Relaxed structures from a DFT study of an O vacancy near the interface of amorphous SiO2 on amorphous InGaZnO4

They can include metastable forms and reference structures, such as a clean host or a free molecule. Learned potentials proposed many of the starting structures, and made any amorphous part.

A reaction's end (Ga20H2In20O149Si35Zn20), relaxed in r2SCAN:
246
Lattice="11 0 0 0 11 0 0 0 26.3236" pbc="T T T"
O 4.588 10.261 0.007
O 6.812 4.472 0.113
Si 9.048 9.94 0.119
O 6.577 1.81 0.396
O 4.513 3.713 0.48
O 0.921 7.586 0.458
Ga 6.134 0.048 0.63
O 9.489 0.39 0.555
Zn 8.694 2.056 0.616
In 5.249 5.947 0.566
H 3.346 7.513 0.617
O 2.054 2.494 0.689
Zn 0.295 5.665 0.655
O 1.964 10.404 0.781
O 9.417 5.82 1.174
O 9.586 8.902 1.282
O 6.506 7.528 1.529
Zn 3.033 3.85 1.893
Ga 0.37 8.682 1.958
H 2.877 8.736 2.09
In 1.887 0.979 2.15
O 9.037 3.114 2.2
O 1.036 4.715 2.228
In 8.47 7.263 2.213
O 6.177 10.732 2.449
O 4.356 5.423 2.522
Zn 5.764 8.84 2.705
O 2.418 8.27 2.807
Ga 10.672 3.555 2.861
O 5.99 2.813 3.169
O 10.666 7.388 3.195
O 0.606 10.147 3.168
O 3.449 10.825 3.151
O 0.466 1.97 3.328
O 3.155 2.499 3.364
Zn 7.831 2.459 3.512
Ga 5.601 4.548 3.647
Zn 3.673 6.901 3.66
In 4.973 1.088 3.857
O 7.112 5.636 3.911
O 8.029 8.538 3.891
Zn 0.717 5.88 3.954
Zn 7.467 10.363 4.016
Ga 2.237 9.835 4.082
O 5.099 8.049 4.318
O 8.587 0.856 4.363
O 10.355 4.456 4.521
In 10.678 0.605 4.701
O 2.396 6.143 4.878
In 9.877 8.226 4.949
Ga 2.6 2.22 5.109
Zn 6.788 7.295 5.1
O 6.008 10.806 5.221
O 1.813 0.549 5.333
O 4.815 4.639 5.356
In 8.438 4.896 5.417
O 7.315 3.133 5.582
O 2.666 8.99 5.632
O 4.322 1.927 5.833
Zn 4.933 9.267 5.93
O 10.69 9.843 5.855
O 8.599 6.898 5.991
O 0.189 6.974 6.107
O 1.914 3.57 6.212
Ga 3.198 5.001 6.213
O 10.198 1.848 6.373
Zn 10.93 3.649 6.371
In 8.024 1.309 6.463
Ga 1.897 7.526 6.478
Ga 5.637 3.49 6.642
O 6.195 7.925 6.978
In 1.978 10.481 7.206
O 9.487 4.731 7.325
O 8.206 10.441 7.341
O 3.026 6.386 7.399
Ga 4.523 0.946 7.536
Ga 10.004 6.607 7.537
O 6.152 1.801 7.609
O 6.612 4.886 7.623
O 4.228 10.129 7.557
Zn 10.063 9.829 7.72
O 4.039 3.914 7.841
Ga 7.521 8.824 7.889
O 2.77 1.278 8.083
O 1.587 8.613 8.133
O 9.223 8.124 8.325
Zn 10.412 1.67 8.411
Ga 2.439 3.035 8.396
Zn 5.684 6.571 8.381
O 0.362 -0.001 8.507
O 8.516 2.206 8.476
Ga 7.967 4.017 8.601
O 0.603 3.269 8.718
O 0.371 6.162 8.791
Ga 6.758 1.468 9.436
In 2.301 6.964 9.369
O 4.361 7.627 9.48
O 6.844 9.145 9.582
O 5.003 0.712 9.692
Ga 10.793 4.667 9.655
In 4.745 9.616 9.71
Zn 4.841 4.106 9.791
O 6.623 3.306 9.916
O 8.954 4.891 9.928
Zn 0.955 9.661 9.999
O 3.141 3.031 10.201
O 6.302 6.123 10.406
O 3.503 5.55 10.55
O 2.849 10.126 10.746
O 7.667 0.707 10.846
In 8.367 9.639 10.898
O 10.319 10.335 10.854
In 3.177 1.134 10.977
O 1.404 8.002 11.067
Ga 7.942 5.85 11.209
O 0.556 4.967 11.315
Ga 4.787 6.734 11.303
O 9.793 2.518 11.4
Zn 2.387 4.261 11.507
O 8.979 7.303 11.652
Ga 10.601 0.899 11.827
In 7.761 2.665 11.804
O 1.298 1.607 11.959
O 4.773 8.5 12.032
O 5.728 2.51 12.341
In 0.155 6.913 12.33
Zn 10.593 3.839 12.604
O 7.622 4.648 12.572
In 2.712 8.941 12.726
O 7.596 9.478 12.822
O 3.623 1.117 13.06
O 4.588 5.726 13.057
O 9.941 0.066 13.405
O 2.479 4.173 13.442
O 2.205 6.872 13.369
Si 5.132 1.541 13.533
Zn 8.529 7.895 13.543
Ga 5.774 9.2 13.512
O 5.953 0.137 13.643
O 10.257 5.506 13.631
Zn 7.928 0.215 13.713
O 10.423 8.397 13.682
O 1.38 10.167 13.762
In 5.976 4.229 13.889
Si 3.135 5.632 13.878
In 1.922 2.04 13.991
O 8.238 2.112 13.998
O 10.876 2.691 14.13
Si 10.842 9.892 14.144
O 6.658 7.76 14.391
O 4.105 9.229 14.503
O 5.128 2.539 14.779
Si 9.486 2.556 14.967
Si 9.782 5.465 15.177
O 8.671 6.656 15.392
O 9.113 4.038 15.524
O 6.372 5.309 15.531
O 3.438 5.667 15.468
Si 7.019 6.74 15.617
O 10.346 10.03 15.7
O 2.095 2.029 15.975
O 0.058 5.71 16.12
Si 4.084 9.72 16.067
O 9.744 1.557 16.206
O 5.386 10.657 16.262
O 2.76 10.532 16.479
O 7.894 10.812 16.497
Si 9.505 0.023 16.662
O 4.39 3.76 17.047
Si 3.61 5.152 17.002
O 6.684 7.421 17.04
Si 2.48 1.007 17.132
O 4.262 8.496 17.093
Si 6.502 0.234 17.26
O 6.31 1.832 17.45
O 2.115 5.01 17.63
Si 0.596 5.559 17.626
Si 5.293 7.526 17.873
O 3.787 1.438 18.006
Si 4.942 2.57 17.961
O 4.486 6.136 17.953
O 1.298 0.888 18.225
O 9.939 10.771 18.189
O 0.56 7.054 18.26
O 10.625 4.583 18.483
O 6.428 10.556 18.727
Si 10.943 0.716 19.053
O 10.136 2.1 19.237
O 5.753 8.092 19.327
O 5.259 3.173 19.439
O 2.585 8.111 19.634
Si 10.372 3.601 19.742
Si 1.106 7.447 19.717
Si 5.861 9.619 19.908
O 4.334 9.96 20.355
O 0.27 0.098 20.503
O 0.125 8.493 20.461
O 9.098 4.079 20.636
O 3.094 4.212 20.556
O 1.202 6.106 20.597
O 0.653 3.571 20.724
Si 4.666 3.924 20.726
Si 3.316 8.833 20.896
O 5.33 5.388 20.982
Si 1.698 4.696 21.172
O 6.749 9.798 21.236
Si 0.583 9.772 21.358
O 2.155 9.591 21.733
O 4.045 7.673 21.78
O 4.879 3.016 22.043
Si 8.783 3.958 22.215
Si 4.985 6.421 22.181
O 7.467 3.076 22.469
O 6.414 6.954 22.687
O 6.058 0.859 22.83
O 1.761 4.907 22.775
O 8.863 8.07 22.823
O 10.801 9.831 22.754
Si 6.731 10.387 22.77
O 8.559 5.429 22.873
Si 6.062 2.451 22.982
O 10.071 3.374 23.001
O 8.306 10.619 23.144
Si 7.912 6.853 23.26
O 4.237 5.59 23.389
Si 9.403 9.481 23.449
O 6.002 9.419 23.797
Si 2.808 5.078 23.983
O 5.768 2.918 24.506
Si 10.451 3.356 24.577
O 2.843 3.633 24.721
O 0.619 2.269 24.808
O 7.806 6.869 24.888
O 2.353 6.264 25.033
O 9.653 9.378 25.04
O 2.86 0.873 25.078
O 2.648 9.011 25.09
O 10.793 4.836 25.218
O 9.027 3.059 25.332
Si 2.134 2.318 25.396
In 6.05 8.22 25.441
In 8.636 5.145 25.748
Si 2.302 7.639 25.902
Si 3.017 10.439 25.873
Si 5.861 3.17 26.106
O 7.389 9.828 26.319

A reaction's end (Ga20H2In20O149Si35Zn20), relaxed in r2SCAN:
246
Lattice="11 0 0 0 11 0 0 0 26.3236" pbc="T T T"
Si 9.35 10.174 0.161
O 4.691 10.348 0.159
O 7.656 10.168 0.255
O 6.662 1.994 0.438
O 9.873 0.616 0.52
Zn 8.791 2.138 0.648
O 4.482 3.73 0.559
O 1.404 7.384 0.584
O 2.087 2.431 0.71
Zn 0.322 5.714 0.669
In 4.934 6.045 0.708
Ga 6.192 0.263 0.776
O 1.982 10.339 0.845
O 6.521 7.575 1.026
O 9.425 6.007 1.098
O 9.943 9.033 1.172
In 8.518 7.581 1.948
Ga 0.868 8.714 1.934
Zn 2.978 3.842 1.959
In 1.816 0.976 2.202
O 9.007 3.234 2.212
O 1.024 4.696 2.228
O 6.041 10.842 2.53
O 4.289 5.438 2.657
Zn 4.62 9.397 2.698
O 2.679 8.45 2.826
Ga 10.649 3.596 2.913
O 10.913 7.473 3.111
O 5.979 2.875 3.176
O 0.687 10.231 3.183
O 3.476 10.93 3.3
O 0.415 2.006 3.368
O 3.099 2.525 3.434
Zn 7.826 2.506 3.53
Ga 5.563 4.579 3.719
Zn 3.65 6.994 3.736
O 8.121 8.577 3.705
O 7.033 5.681 3.925
Zn 0.775 5.908 3.925
Zn 7.37 10.32 3.91
In 4.99 1.236 4.002
O 5.118 8.237 4.247
Ga 2.236 9.837 4.153
O 8.54 0.839 4.274
O 10.338 4.534 4.534
In 10.624 0.605 4.705
In 9.941 8.193 4.812
O 2.402 6.154 4.937
Zn 6.801 7.423 4.921
Ga 2.528 2.225 5.17
O 6.11 10.912 5.297
O 1.748 0.563 5.404
O 4.777 4.613 5.416
In 8.383 4.971 5.408
O 7.297 3.166 5.58
O 2.654 9.015 5.71
O 10.573 9.837 5.807
O 4.24 1.923 5.913
O 8.583 6.99 5.894
Zn 4.996 9.329 5.965
O 0.184 7.006 6.114
O 10.11 1.873 6.34
O 1.861 3.581 6.274
Ga 3.168 4.996 6.268
In 7.921 1.259 6.389
Zn 10.862 3.671 6.362
Ga 1.891 7.53 6.513
Ga 5.629 3.525 6.704
O 6.195 7.954 6.938
O 9.44 4.79 7.309
In 1.989 10.495 7.26
O 3.023 6.398 7.44
Ga 10 6.642 7.525
O 8.162 10.503 7.47
Ga 4.502 0.98 7.647
O 6.127 1.851 7.611
O 6.594 4.923 7.646
O 4.235 10.158 7.578
Zn 10.031 9.834 7.678
O 4.007 3.921 7.886
Ga 7.507 8.83 7.885
O 2.743 1.279 8.198
O 1.57 8.623 8.179
O 9.204 8.131 8.319
Zn 10.36 1.669 8.366
Ga 2.396 3.052 8.433
Zn 5.653 6.604 8.355
O 0.32 0.005 8.482
O 8.484 2.228 8.462
Ga 7.956 4.039 8.604
O 0.557 3.264 8.737
O 0.359 6.169 8.79
Ga 6.811 1.478 9.414
In 2.291 6.965 9.397
O 4.358 7.63 9.485
O 6.834 9.094 9.597
O 5.032 0.721 9.685
Ga 10.777 4.68 9.663
In 4.756 9.617 9.73
Zn 4.837 4.113 9.824
O 6.62 3.311 9.926
O 8.944 4.893 9.939
Zn 0.934 9.646 9.986
O 3.129 3.048 10.233
O 6.289 6.108 10.422
O 3.487 5.564 10.578
O 2.848 10.122 10.734
O 7.675 0.702 10.849
In 8.364 9.63 10.883
O 10.317 10.322 10.855
In 3.15 1.133 10.954
O 1.399 8.004 11.089
Ga 7.93 5.847 11.221
O 0.546 4.969 11.323
Ga 4.786 6.734 11.311
O 9.781 2.515 11.412
Zn 2.377 4.272 11.532
O 8.979 7.293 11.658
Ga 10.587 0.893 11.816
In 7.751 2.668 11.805
O 1.283 1.6 11.955
O 4.77 8.502 12.033
In 0.151 6.903 12.341
O 5.726 2.512 12.351
Zn 10.588 3.828 12.609
O 7.622 4.645 12.59
In 2.709 8.933 12.72
O 7.591 9.475 12.814
O 3.616 1.109 13.04
O 4.585 5.722 13.072
O 9.941 0.059 13.403
O 2.202 6.868 13.388
Si 5.119 1.532 13.528
O 2.472 4.169 13.463
Zn 8.53 7.897 13.538
Ga 5.775 9.193 13.511
O 5.943 0.13 13.64
O 10.263 5.491 13.642
Zn 7.923 0.213 13.691
O 10.424 8.392 13.683
O 1.386 10.168 13.75
In 5.965 4.217 13.893
Si 3.133 5.628 13.892
In 1.917 2.024 13.981
O 8.233 2.102 14.01
O 10.875 2.68 14.14
Si 10.85 9.889 14.132
O 6.665 7.748 14.385
O 4.106 9.196 14.507
O 5.102 2.525 14.779
Si 9.485 2.542 14.975
Si 9.784 5.45 15.185
O 8.677 6.643 15.396
O 9.117 4.023 15.54
O 6.374 5.295 15.534
O 3.446 5.659 15.482
Si 7.026 6.725 15.608
O 10.382 10.022 15.695
O 2.106 2.004 15.966
O 0.059 5.699 16.131
Si 4.089 9.687 16.067
O 9.745 1.542 16.217
O 5.402 10.612 16.25
O 2.768 10.504 16.48
O 7.917 10.769 16.473
Si 9.524 -0.001 16.65
Si 3.621 5.135 17.01
O 6.694 7.41 17.032
Si 2.493 0.984 17.121
O 4.403 3.745 17.06
O 4.268 8.476 17.112
Si 6.526 0.2 17.226
O 6.333 1.8 17.391
O 2.125 4.991 17.636
Si 0.599 5.522 17.631
Si 4.973 2.53 17.927
Si 5.311 7.504 17.872
O 3.811 1.407 17.985
O 4.502 6.116 17.963
O 1.312 0.878 18.221
O 9.959 10.725 18.176
O 0.55 7.002 18.301
O 10.636 4.522 18.472
O 6.461 10.543 18.705
Si 10.959 0.67 19.041
O 10.123 2.036 19.246
O 5.796 8.071 19.325
O 5.337 3.089 19.415
O 2.614 8.046 19.632
Si 10.381 3.54 19.729
Si 1.137 7.378 19.744
Si 5.897 9.606 19.882
O 4.366 9.923 20.325
O 3.133 4.122 20.426
O 0.309 0.033 20.481
O 0.182 8.424 20.524
O 9.125 4.039 20.637
O 1.256 6.028 20.61
O 0.68 3.486 20.684
Si 4.704 3.872 20.658
O 5.351 5.351 20.879
Si 3.367 8.782 20.87
Si 1.758 4.587 21.105
O 6.771 9.822 21.22
Si 0.662 9.735 21.359
O 2.234 9.562 21.721
O 4.092 7.626 21.769
O 4.895 3.027 22.024
Si 5.056 6.365 22.101
Si 8.83 4.027 22.223
O 6.493 6.959 22.521
O 7.457 3.258 22.557
O 1.891 4.712 22.705
Si 6.888 10.51 22.694
O 6.168 0.945 22.778
O 8.701 5.547 22.791
O 8.886 8.192 22.793
O 10.938 9.832 22.787
O 8.479 10.775 22.938
Si 6.079 2.531 23.001
O 10.092 3.416 23.026
Si 7.965 6.928 23.156
O 4.364 5.481 23.318
Si 9.48 9.593 23.384
O 6.294 9.566 23.849
Si 2.926 4.939 23.906
H 4.868 8.029 24.192
O 5.72 2.902 24.537
H 4.948 7.361 24.528
Si 10.468 3.416 24.607
O 2.929 3.522 24.711
O 0.631 2.315 24.835
O 2.422 6.186 24.843
O 7.799 6.933 24.787
O 9.587 9.551 24.994
O 2.839 0.762 25.134
O 10.787 4.893 25.246
O 9.013 3.138 25.341
O 2.953 8.857 25.313
Si 2.154 2.251 25.418
In 6.639 8.58 25.557
In 8.578 5.205 25.767
Si 2.73 7.348 25.941
Si 3.101 10.368 25.99
Si 5.827 3.29 26.117
O 6.642 4.708 26.294

A reaction's end (Ga20H2In20O149Si35Zn20), relaxed in r2SCAN:
246
Lattice="11 0 0 0 11 0 0 0 26.3236" pbc="T T T"
O 6.832 4.59 -0.002
O 7.558 10.002 0.04
O 4.758 10.26 0.021
Si 9.237 10.05 0.135
O 6.672 1.93 0.391
O 1.005 7.541 0.425
O 9.702 0.502 0.534
O 4.58 3.791 0.476
Ga 6.254 0.183 0.665
Zn 8.808 2.123 0.654
O 2.172 2.44 0.702
Zn 0.263 5.694 0.708
H 3.44 7.329 0.721
In 5.282 5.89 0.76
O 2.086 10.42 0.78
O 9.347 5.959 1.074
O 6.339 7.71 1.34
O 9.725 8.982 1.278
Zn 3.015 3.801 1.927
Ga 0.544 8.582 2.019
In 8.42 7.444 2.083
In 1.883 0.909 2.186
O 9.027 3.184 2.238
O 1.029 4.705 2.236
O 6.214 10.849 2.451
O 4.313 5.365 2.584
Zn 5.146 9.2 2.683
Ga 10.677 3.562 2.912
O 2.237 8.119 2.875
O 0.678 10.193 3.141
O 5.977 2.813 3.177
O 10.583 7.345 3.16
O 3.619 10.618 3.169
O 0.461 1.97 3.317
O 3.149 2.374 3.373
Zn 7.825 2.448 3.524
Zn 3.558 6.902 3.623
Ga 5.587 4.523 3.718
O 8.016 8.53 3.827
In 4.975 1.103 3.918
O 7.062 5.646 3.879
Zn 0.715 5.928 3.965
Ga 2.289 9.626 3.985
Zn 7.44 10.332 3.976
O 5.035 8.054 4.226
O 8.584 0.831 4.343
O 10.354 4.472 4.546
In 10.7 0.576 4.685
O 2.382 6.087 4.929
In 9.847 8.2 4.913
Zn 6.743 7.341 4.988
Ga 2.587 2.195 5.156
O 6.006 10.768 5.215
O 1.813 0.545 5.337
O 4.799 4.609 5.397
In 8.415 4.926 5.391
O 7.316 3.143 5.573
O 2.676 8.98 5.656
O 10.65 9.818 5.823
O 4.315 1.917 5.864
Zn 4.895 9.248 5.92
O 8.555 6.916 5.967
O 0.174 6.982 6.103
O 1.902 3.548 6.245
Ga 3.186 4.98 6.258
In 8.034 1.301 6.441
O 10.195 1.837 6.354
Zn 10.908 3.647 6.371
Ga 1.894 7.508 6.484
Ga 5.639 3.479 6.676
O 6.168 7.923 6.928
In 1.98 10.473 7.183
O 9.463 4.742 7.313
O 3.032 6.384 7.426
O 8.19 10.446 7.352
Ga 9.993 6.608 7.531
Ga 4.521 0.94 7.587
O 6.161 1.794 7.597
O 6.598 4.887 7.632
O 4.226 10.124 7.567
Zn 10.05 9.816 7.693
O 4.03 3.901 7.864
Ga 7.498 8.815 7.851
O 2.759 1.264 8.117
O 1.578 8.609 8.137
Zn 5.65 6.574 8.349
O 9.199 8.118 8.31
Zn 10.411 1.66 8.394
Ga 2.424 3.024 8.413
O 8.519 2.21 8.464
O 0.35 10.986 8.48
Ga 7.97 4.024 8.592
O 0.588 3.262 8.729
O 0.363 6.159 8.785
Ga 6.783 1.466 9.418
In 2.291 6.966 9.379
O 4.359 7.624 9.482
O 6.836 9.13 9.557
O 5.013 0.716 9.677
Ga 10.787 4.669 9.659
In 4.744 9.613 9.705
Zn 4.843 4.107 9.807
O 6.627 3.301 9.909
O 8.95 4.89 9.928
Zn 0.95 9.66 9.977
O 3.137 3.033 10.216
O 6.294 6.112 10.408
O 3.494 5.554 10.559
O 2.85 10.123 10.741
O 7.673 0.702 10.838
O 10.316 10.332 10.846
In 8.364 9.629 10.867
In 3.17 1.131 10.969
O 1.395 8.009 11.07
Ga 7.937 5.853 11.205
O 0.548 4.973 11.319
Ga 4.785 6.736 11.3
O 9.789 2.519 11.402
Zn 2.379 4.267 11.511
O 8.978 7.304 11.648
Ga 10.593 0.896 11.818
In 7.756 2.67 11.792
O 1.292 1.598 11.953
O 4.767 8.502 12.033
O 5.728 2.514 12.335
In 0.15 6.919 12.335
Zn 10.58 3.847 12.605
O 7.628 4.651 12.573
In 2.708 8.945 12.72
O 7.586 9.482 12.795
O 3.623 1.122 13.051
O 4.587 5.729 13.059
O 9.941 0.067 13.405
O 2.475 4.179 13.445
O 2.203 6.878 13.369
Si 5.131 1.546 13.527
Zn 8.524 7.911 13.532
Ga 5.769 9.207 13.507
O 5.952 0.141 13.641
O 10.264 5.513 13.642
Zn 7.928 0.219 13.679
O 10.417 8.403 13.693
O 1.38 10.17 13.763
In 5.979 4.233 13.885
Si 3.133 5.638 13.877
In 1.915 2.043 13.975
O 8.233 2.114 13.992
O 10.871 2.697 14.13
Si 10.843 9.899 14.149
O 6.663 7.775 14.387
O 4.099 9.238 14.506
O 5.13 2.543 14.773
Si 9.478 2.563 14.961
Si 9.777 5.471 15.184
O 8.67 6.664 15.397
O 9.103 4.044 15.52
O 6.367 5.321 15.524
O 3.432 5.68 15.468
Si 7.018 6.75 15.611
O 10.366 10.049 15.71
O 2.118 2.046 15.955
O 0.045 5.709 16.143
Si 4.076 9.729 16.07
O 9.737 1.574 16.209
O 5.388 10.653 16.263
O 2.757 10.546 16.495
O 7.905 10.805 16.494
Si 9.512 0.039 16.663
O 4.405 3.771 17.031
Si 3.613 5.155 16.995
O 6.677 7.432 17.033
Si 2.482 1.034 17.125
O 4.253 8.504 17.099
Si 6.513 0.232 17.247
O 6.321 1.832 17.424
O 2.121 4.992 17.628
Si 0.606 5.554 17.638
Si 4.958 2.574 17.935
Si 5.289 7.533 17.868
O 3.793 1.454 18
O 4.481 6.143 17.952
O 1.283 0.966 18.208
O 9.941 10.813 18.198
O 0.598 7.048 18.276
O 10.637 4.594 18.518
O 6.448 10.567 18.722
Si 10.946 0.758 19.059
O 10.12 2.128 19.312
O 5.764 8.098 19.321
O 5.297 3.177 19.409
O 2.63 8.11 19.639
Si 1.152 7.444 19.727
Si 10.392 3.634 19.793
Si 5.893 9.623 19.901
O 4.376 9.967 20.373
O 0.32 0.108 20.485
O 3.134 4.201 20.547
O 0.171 8.497 20.462
O 1.254 6.112 20.623
O 0.694 3.578 20.745
Si 4.711 3.928 20.694
O 9.16 4.181 20.72
O 5.366 5.396 20.935
Si 3.36 8.832 20.901
Si 1.751 4.694 21.184
O 6.796 9.797 21.224
Si 0.635 9.785 21.342
O 2.201 9.598 21.732
O 4.083 7.669 21.788
O 4.952 3.02 22.007
Si 5.038 6.415 22.151
Si 8.845 3.999 22.294
O 7.535 3.098 22.502
O 6.483 6.959 22.601
O 10.861 9.855 22.74
Si 6.795 10.399 22.749
O 6.122 0.868 22.816
O 1.838 4.887 22.788
O 8.935 8.079 22.849
Si 6.117 2.461 22.965
O 10.148 3.405 23.041
O 8.584 5.433 23.076
O 8.367 10.631 23.124
Si 7.921 6.916 23.291
O 4.327 5.55 23.356
Si 9.474 9.507 23.447
O 6.082 9.419 23.786
Si 2.908 5.035 23.98
O 5.789 2.918 24.486
Si 10.536 3.368 24.619
O 2.941 3.579 24.704
O 0.697 2.27 24.843
O 7.757 7.003 24.913
O 2.489 6.211 25.046
O 9.742 9.445 25.035
O 2.972 0.834 25.074
O 10.867 4.852 25.249
O 2.856 8.931 25.193
O 9.089 3.095 25.347
Si 2.229 2.277 25.405
H 5.117 6.897 25.488
In 8.684 5.211 25.635
In 6.236 8.464 25.56
Si 3.149 10.413 25.905
Si 2.429 7.552 25.962
Si 5.918 3.245 26.062

A reaction's end (Ga20H2In20O149Si35Zn20), relaxed in HSE06:
246
Lattice="11 0 0 0 11 0 0 0 26.3236" pbc="T T T"
Si 9.322 10.174 0.134
O 4.617 10.413 0.185
O 7.632 10.162 0.255
O 9.847 0.618 0.441
O 6.63 1.987 0.438
Zn 8.767 2.134 0.62
O 4.466 3.744 0.551
O 1.422 7.391 0.597
O 2.07 2.415 0.697
Zn 0.316 5.738 0.653
In 4.945 6.056 0.707
Ga 6.154 0.25 0.758
O 1.937 10.341 0.843
O 6.593 7.535 0.935
O 9.421 6.023 1.109
O 9.935 9.052 1.145
Zn 2.967 3.835 1.945
In 8.537 7.614 1.929
Ga 0.887 8.741 1.928
In 1.806 0.982 2.201
O 9.001 3.221 2.192
O 1.004 4.696 2.212
O 6.019 10.845 2.519
O 4.298 5.458 2.652
Zn 4.584 9.428 2.717
O 2.678 8.478 2.838
Ga 10.636 3.596 2.898
O 10.918 7.501 3.104
O 5.958 2.877 3.201
O 0.681 10.249 3.175
O 0.388 2 3.346
O 3.449 10.956 3.319
O 3.07 2.531 3.428
Zn 7.811 2.519 3.516
Ga 5.541 4.582 3.732
Zn 3.639 7.007 3.741
O 8.12 8.589 3.678
O 7.012 5.666 3.942
Zn 0.769 5.914 3.897
Zn 7.36 10.338 3.894
In 4.977 1.239 4.002
O 5.111 8.248 4.25
Ga 2.208 9.86 4.169
O 8.523 0.86 4.278
O 10.32 4.539 4.514
In 10.604 0.621 4.697
In 9.929 8.19 4.796
O 2.384 6.165 4.937
Zn 6.798 7.426 4.898
Ga 2.513 2.222 5.165
O 6.097 10.924 5.282
O 1.718 0.569 5.407
O 4.75 4.613 5.426
In 8.385 4.983 5.396
O 7.292 3.192 5.595
O 2.618 9.028 5.718
O 10.536 9.846 5.762
O 4.218 1.916 5.895
O 8.572 6.995 5.858
Zn 5.011 9.34 5.967
O 0.167 7.034 6.121
O 1.844 3.586 6.247
O 10.094 1.885 6.331
Zn 10.849 3.682 6.346
Ga 3.138 4.997 6.266
In 7.912 1.286 6.384
Ga 1.874 7.539 6.519
Ga 5.623 3.551 6.711
O 6.204 7.975 6.954
O 9.428 4.814 7.299
In 1.975 10.501 7.263
O 2.979 6.389 7.444
O 8.155 10.529 7.447
Ga 9.998 6.653 7.528
Ga 4.481 0.996 7.622
O 6.101 1.87 7.601
Zn 10.02 9.846 7.634
O 4.225 10.173 7.569
O 6.572 4.928 7.673
O 3.977 3.911 7.886
Ga 7.508 8.867 7.885
O 2.726 1.281 8.168
O 1.58 8.636 8.193
O 9.194 8.146 8.288
Zn 10.348 1.677 8.355
O 8.462 2.243 8.448
Zn 5.688 6.636 8.383
O 0.301 0.001 8.469
Ga 2.382 3.038 8.451
Ga 7.947 4.047 8.601
O 0.55 3.276 8.735
O 0.35 6.186 8.803
Ga 6.773 1.51 9.402
In 2.295 6.976 9.399
O 4.355 7.646 9.496
O 6.83 9.145 9.591
O 5.01 0.731 9.676
Ga 10.78 4.692 9.664
In 4.736 9.634 9.696
Zn 4.812 4.097 9.806
O 6.606 3.327 9.932
O 8.947 4.872 9.938
Zn 0.923 9.641 9.998
O 3.11 3.025 10.246
O 6.319 6.158 10.432
O 3.506 5.565 10.568
O 2.86 10.127 10.748
O 7.655 0.741 10.819
In 8.337 9.72 10.875
O 10.305 10.342 10.864
In 3.164 1.127 11.003
O 1.406 7.99 11.102
Ga 7.946 5.832 11.224
O 0.547 4.959 11.325
Ga 4.798 6.737 11.311
O 9.79 2.487 11.451
Zn 2.385 4.288 11.532
O 9.015 7.242 11.682
In 7.764 2.658 11.807
Ga 10.612 0.881 11.868
O 1.306 1.575 12.005
O 4.764 8.481 12.062
O 5.755 2.497 12.364
In 0.151 6.889 12.35
Zn 10.596 3.815 12.625
O 7.624 4.623 12.58
In 2.72 8.9 12.729
O 7.594 9.481 12.793
O 3.641 1.134 13.071
O 4.599 5.704 13.072
O 9.961 0.025 13.432
O 2.222 6.849 13.389
Si 5.153 1.533 13.547
O 2.494 4.164 13.466
Zn 8.541 7.9 13.515
Ga 5.788 9.185 13.517
O 5.962 0.125 13.662
Zn 7.942 0.194 13.75
O 10.292 5.47 13.665
O 10.432 8.365 13.7
O 1.401 10.108 13.765
In 5.989 4.22 13.893
Si 3.155 5.618 13.898
In 1.949 2.054 14.011
O 8.271 2.084 14.024
O 10.902 2.665 14.157
Si 10.868 9.852 14.155
O 6.717 7.772 14.411
O 4.138 9.19 14.522
O 5.151 2.535 14.786
Si 9.515 2.522 14.992
Si 9.808 5.431 15.203
O 8.705 6.619 15.416
O 6.391 5.312 15.516
O 3.463 5.644 15.486
O 9.151 4.001 15.56
Si 7.065 6.726 15.619
O 10.391 9.989 15.713
O 2.117 1.969 15.989
O 0.08 5.689 16.149
Si 4.128 9.678 16.078
O 9.778 1.514 16.224
O 5.429 10.614 16.268
O 2.805 10.483 16.492
O 7.937 10.773 16.502
Si 9.548 10.978 16.667
Si 3.641 5.136 17.016
Si 2.521 0.954 17.138
O 4.411 3.74 17.075
O 6.733 7.391 17.051
O 4.314 8.467 17.117
Si 6.545 0.203 17.25
O 6.347 1.8 17.42
O 2.147 5.01 17.646
Si 0.617 5.521 17.646
Si 4.983 2.528 17.943
Si 5.348 7.494 17.879
O 3.832 1.399 17.995
O 4.53 6.113 17.96
O 1.359 0.81 18.248
O 9.99 10.693 18.186
O 0.547 6.997 18.32
O 10.665 4.509 18.481
O 6.472 10.543 18.723
Si 10.995 0.631 19.048
O 10.182 2.009 19.21
O 5.821 8.068 19.33
O 5.329 3.09 19.431
O 2.606 8.047 19.645
Si 10.394 3.507 19.715
Si 1.137 7.371 19.76
Si 5.902 9.601 19.889
O 4.37 9.906 20.326
O 3.114 4.09 20.448
O 0.31 0.014 20.503
O 9.095 3.937 20.586
O 1.265 6.018 20.613
O 0.187 8.409 20.552
O 0.66 3.487 20.712
Si 4.686 3.861 20.673
O 5.317 5.344 20.894
Si 3.365 8.777 20.877
Si 1.746 4.579 21.122
O 6.766 9.829 21.226
Si 0.67 9.721 21.381
O 2.241 9.56 21.734
O 4.083 7.623 21.776
O 4.886 3.016 22.034
Si 5.038 6.36 22.112
Si 8.814 4.019 22.168
O 6.476 6.951 22.525
O 7.437 3.296 22.567
O 8.721 5.58 22.589
O 1.879 4.726 22.717
O 8.861 8.205 22.742
Si 6.902 10.524 22.691
O 6.191 0.959 22.783
O 10.944 9.809 22.81
O 8.497 10.784 22.907
Si 6.076 2.54 23.008
O 10.06 3.441 23.016
Si 7.982 6.904 23.074
O 4.346 5.486 23.332
Si 9.467 9.584 23.359
Si 2.911 4.94 23.919
O 6.324 9.591 23.861
H 4.88 8.066 24.223
O 5.709 2.902 24.54
H 4.957 7.386 24.537
Si 10.437 3.445 24.592
O 2.906 3.517 24.709
O 7.862 6.862 24.707
O 0.597 2.346 24.828
O 2.419 6.179 24.867
O 9.502 9.505 24.973
O 2.766 0.752 25.11
O 10.75 4.915 25.235
O 8.991 3.165 25.333
O 2.94 8.862 25.32
Si 2.116 2.249 25.405
In 6.778 8.533 25.484
In 8.561 5.198 25.811
Si 2.741 7.354 25.949
Si 3.056 10.379 25.987
Si 5.808 3.289 26.119
O 6.624 4.704 26.299
